Relaxed structures: P42/mnm TaO2(100) on P63/mmc Ti3Al(0001)

2 cells of TaO2(100) on 1 of Ti3Al(0001), with [001] along [11-20]; the film is strained by +0.6% and +0.5% in the plane and −0.7% along its normal. The learned potential PET-MAD placed the film on the substrate, for up to three pairs of terminations. DFT then relaxed up to 6 Å on each side of the interface, with the rest of the substrate held and the rest of the film rigid, and the same atoms of each slab alone.

The interface (5 Al, 20 O, 10 Ta and 15 Ti atoms), relaxed in r2SCAN+rVV10:
50
Lattice="5.7405 0 0 -2.8702 4.9714 0 0 0 35.84" pbc="T T F"
Al -0.004 3.312 6.671
Ti 1.517 0.874 6.778
Ti 4.214 0.877 6.771
Ti 2.867 3.208 6.775
Ti 0.002 1.684 9.001
Ti -1.413 4.133 9.002
Ti 1.416 4.131 8.999
Al 2.871 1.658 9.057
Ti 1.465 0.846 11.342
Ti 4.276 0.846 11.342
Al 0 3.314 11.342
Ti 2.87 3.28 11.342
Ti -1.374 4.182 13.615
Ti 1.372 4.186 13.617
Ti -0.004 1.652 13.679
Al 2.868 1.68 13.676
Al 0.006 3.267 15.824
Ti 2.866 3.476 15.796
Ti 1.484 0.902 16.053
Ti 4.25 0.91 16.05
O -0.005 0.151 17.234
O 2.864 0.317 17.387
Ta -1.409 3.85 18.177
Ta 1.395 3.905 18.208
O -0.001 2.891 19.343
O 2.858 2.882 19.29
O 1.389 0.372 19.561
O 4.325 0.432 19.639
Ta 2.786 1.422 20.632
Ta 0.059 1.419 20.668
O 4.261 2.472 21.718
O 1.477 2.478 21.782
O 5.709 0.042 22.116
O -0.006 4.966 22.055
Ta -1.458 3.898 23.108
Ta 1.412 3.898 23.108
O -0.021 2.832 24.18
O 2.849 2.832 24.18
O 1.412 0.302 24.564
O 4.282 0.302 24.564
Ta -0.026 1.434 25.558
Ta 2.845 1.434 25.558
O -1.46 2.556 26.632
O 1.41 2.556 26.632
O -0.021 0.198 27.185
O 2.849 0.198 27.185
Ta -1.46 3.932 27.944
Ta 1.41 3.932 27.944
O -0.024 3.546 29.191
O 2.846 3.546 29.191

The strained slab of P42/mnm TaO2(100) alone (20 O and 10 Ta atoms), relaxed in r2SCAN+rVV10:
30
Lattice="5.7405 0 0 -2.8702 4.9714 0 0 0 25.6" pbc="T T F"
O 2.744 4.027 6.867
O 0.121 4.109 6.9
Ta -1.439 3.732 7.859
Ta 1.435 3.487 8.302
O -0.189 2.365 8.65
O 3.075 2.408 8.738
O 1.435 0.077 9.206
O 1.419 4.955 9.427
Ta 0.121 1.271 10.358
Ta 2.724 1.263 10.37
O 4.313 2.347 11.339
O 1.418 2.371 11.518
O 2.89 4.827 11.746
O -0.011 4.85 11.779
Ta -1.436 3.762 12.832
Ta 1.435 3.762 12.832
O 0.002 2.696 13.904
O 2.872 2.696 13.904
O 1.435 0.166 14.288
O 4.305 0.166 14.288
Ta -0.003 1.298 15.282
Ta 2.867 1.298 15.282
O 1.433 2.42 16.356
O 4.303 2.42 16.356
O 0.002 0.062 16.908
O 2.872 0.062 16.908
Ta -1.437 3.796 17.668
Ta 1.433 3.796 17.668
O -0.001 3.41 18.914
O 2.869 3.41 18.914
